Relaxed structures: P42/mnm MnF2(100) on P21/c SrBiO3(010)

3 cells of MnF2(100) on 1 of SrBiO3(010), with [01-1] along [100]; the film is strained by +4.9% and +0.5% in the plane and −3.0% along its normal. The learned potential PET-MAD placed the film on the substrate, for up to three pairs of terminations. DFT then relaxed up to 6 Å on each side of the interface, with the rest of the substrate held and the rest of the film rigid, and the same atoms of each slab alone.

The interface (16 Bi, 48 F, 24 Mn, 48 O and 16 Sr atoms), relaxed in r2SCAN+rVV10:
152
Lattice="5.9366 0 0 0 8.4787 0 0 0 56" pbc="T T F"
O 2.196 4.132 6.732
O 2.017 0.178 6.805
O 5.594 2.022 7.39
Sr 3.011 6.359 7.403
Bi 0.302 4.194 7.479
Bi 0.252 0.072 7.787
Sr 3.162 2.161 7.778
O 0.532 6.455 7.846
O 4.297 8.163 8.633
O 4.075 4.813 9.022
O 1.095 3.921 9.496
O 0.988 0.391 9.668
Sr 5.824 6.309 10.345
O 3.486 2.247 10.369
Bi 2.941 4.277 10.647
Bi 2.954 0.021 10.693
Sr 0.01 2.209 10.99
O 2.315 6.28 10.954
O 4.687 4.677 11.835
O 4.83 7.989 11.969
O 1.862 3.75 12.42
O 1.718 0.437 12.554
Sr 3.046 6.366 13.414
O 5.32 2.019 13.469
Bi 0 0 13.724
Bi 0 4.239 13.724
Sr 2.891 2.113 14.034
O 0.617 6.46 13.98
O 4.218 8.042 14.895
O 4.075 4.729 15.029
O 1.107 0.489 15.48
O 1.25 3.802 15.614
O 3.585 2.22 16.529
Sr 5.859 6.352 16.475
Bi 2.968 0 16.785
Bi 2.968 4.239 16.785
O 2.352 6.259 17.04
Sr 0.078 2.127 17.095
O 4.687 4.677 17.955
O 4.83 7.989 18.089
O 1.862 3.75 18.54
O 1.718 0.437 18.674
Sr 3.046 6.366 19.535
O 5.32 2.019 19.59
Bi 0 0 19.845
Bi 0 4.239 19.845
O 0.617 6.46 20.1
Sr 2.891 2.113 20.155
O 4.218 8.042 21.015
O 4.075 4.729 21.15
O 1.107 0.489 21.601
O 1.25 3.802 21.735
O 3.585 2.22 22.65
Sr 5.859 6.352 22.595
Bi 2.968 0 22.905
Bi 2.968 4.239 22.905
Sr 0.078 2.127 23.215
O 2.352 6.259 23.161
O 4.687 4.677 24.076
O 4.83 7.989 24.21
O 1.862 3.75 24.661
O 1.718 0.437 24.795
O 5.325 2.034 25.691
Sr 3.087 6.342 25.659
Bi 5.929 0.011 25.956
Bi 0.047 4.257 25.995
Sr 2.872 2.027 26.207
O 0.648 6.447 26.18
O 4.166 8.05 27.085
O 4.219 4.913 27.647
O 1.075 0.449 27.655
O 1.322 3.861 27.846
O 3.409 2.034 28.542
Sr 0.06 6.524 28.716
Bi 3.127 0.005 29.069
Sr 5.869 2.152 29.245
Bi 2.968 4.145 29.165
O 5.072 8.468 29.943
O 2.017 5.768 30.055
O 4.163 3.444 30.674
F 1.364 3.205 30.872
F 5.234 6.008 30.981
F 2.686 0.679 31.216
Mn 1.023 5.267 31.815
Mn 4.946 7.982 31.867
Mn 3.125 2.533 32.084
F 4.821 1.486 32.78
F 0.777 7.244 32.767
F 2.61 4.432 32.923
F 5.717 4.412 33.303
F 3.719 7.23 33.301
F 1.835 1.711 33.467
Mn 0.011 2.481 34.237
Mn 3.957 5.3 34.221
Mn 1.969 8.138 34.209
F 0.215 0.504 35.121
F 4.148 3.314 35.082
F 2.198 6.197 35.146
F 5.153 6.165 35.648
F 3.183 0.51 35.652
F 1.174 3.348 35.698
Mn 2.955 2.474 36.547
Mn 0.976 5.301 36.547
Mn 4.934 8.127 36.547
F 4.721 1.615 37.467
F 2.742 4.442 37.467
F 0.763 7.268 37.467
F 1.752 1.615 37.973
F 5.71 4.442 37.973
F 3.731 7.268 37.973
Mn 5.924 2.474 38.893
Mn 3.945 5.301 38.893
Mn 1.966 8.127 38.893
F 0.2 0.507 39.812
F 4.158 3.333 39.812
F 2.179 6.16 39.812
F 3.169 0.507 40.318
F 1.19 3.333 40.318
F 5.147 6.16 40.318
Mn 2.955 2.474 41.238
Mn 0.976 5.301 41.238
Mn 4.934 8.127 41.238
F 4.721 1.615 42.158
F 2.742 4.442 42.158
F 0.763 7.268 42.158
F 1.752 1.615 42.663
F 5.71 4.442 42.663
F 3.731 7.268 42.663
Mn 5.924 2.474 43.583
Mn 3.945 5.301 43.583
Mn 1.966 8.127 43.583
F 0.2 0.507 44.503
F 4.158 3.333 44.503
F 2.179 6.16 44.503
F 3.169 0.507 45.009
F 1.19 3.333 45.009
F 5.147 6.16 45.009
Mn 2.955 2.474 45.928
Mn 0.976 5.301 45.928
Mn 4.934 8.127 45.928
F 4.721 1.615 46.848
F 2.742 4.442 46.848
F 0.763 7.268 46.848
F 1.752 1.615 47.354
F 5.71 4.442 47.354
F 3.731 7.268 47.354
Mn 5.924 2.474 48.274
Mn 3.945 5.301 48.274
Mn 1.966 8.127 48.274
F 0.2 0.507 49.193
F 4.158 3.333 49.193
F 2.179 6.16 49.193

The strained slab of P42/mnm MnF2(100) alone (48 F and 24 Mn atoms), relaxed in r2SCAN+rVV10:
72
Lattice="5.9366 0 0 0 8.4787 0 0 0 32" pbc="T T F"
F 3.286 0.596 6.917
F 1.306 3.421 6.916
F 5.263 6.247 6.915
Mn 2.837 2.396 7.78
Mn 0.858 5.222 7.78
Mn 4.816 8.047 7.78
F 4.695 1.63 8.675
F 2.717 4.458 8.675
F 0.739 7.283 8.676
F 1.693 1.591 9.266
F 5.65 4.417 9.264
F 3.67 7.243 9.264
Mn 5.859 2.452 10.156
Mn 3.88 5.278 10.156
Mn 1.901 8.104 10.156
F 0.15 0.501 11.055
F 4.108 3.328 11.056
F 2.129 6.154 11.056
F 3.127 0.503 11.576
F 1.148 3.33 11.575
F 5.106 6.156 11.576
Mn 2.906 2.46 12.482
Mn 0.928 5.287 12.482
Mn 4.885 8.113 12.482
F 4.672 1.601 13.402
F 2.693 4.428 13.402
F 0.714 7.254 13.402
F 1.704 1.601 13.908
F 5.661 4.428 13.908
F 3.682 7.254 13.908
Mn 5.875 2.46 14.827
Mn 3.896 5.287 14.827
Mn 1.917 8.113 14.827
F 0.151 0.493 15.747
F 4.109 3.319 15.747
F 2.13 6.146 15.747
F 3.12 0.493 16.253
F 1.141 3.319 16.253
F 5.099 6.146 16.253
Mn 2.906 2.46 17.173
Mn 0.928 5.287 17.173
Mn 4.885 8.113 17.173
F 4.672 1.601 18.092
F 2.693 4.428 18.092
F 0.714 7.254 18.092
F 1.704 1.601 18.598
F 5.661 4.428 18.598
F 3.682 7.254 18.598
Mn 5.875 2.46 19.518
Mn 3.896 5.287 19.518
Mn 1.917 8.113 19.518
F 0.151 0.493 20.437
F 4.109 3.319 20.437
F 2.13 6.146 20.437
F 3.12 0.493 20.943
F 1.141 3.319 20.943
F 5.099 6.146 20.943
Mn 2.906 2.46 21.863
Mn 0.928 5.287 21.863
Mn 4.885 8.113 21.863
F 4.672 1.601 22.783
F 2.693 4.428 22.783
F 0.714 7.254 22.783
F 1.704 1.601 23.289
F 5.661 4.428 23.289
F 3.682 7.254 23.289
Mn 5.875 2.46 24.208
Mn 3.896 5.287 24.208
Mn 1.917 8.113 24.208
F 0.151 0.493 25.128
F 4.109 3.319 25.128
F 2.13 6.146 25.128
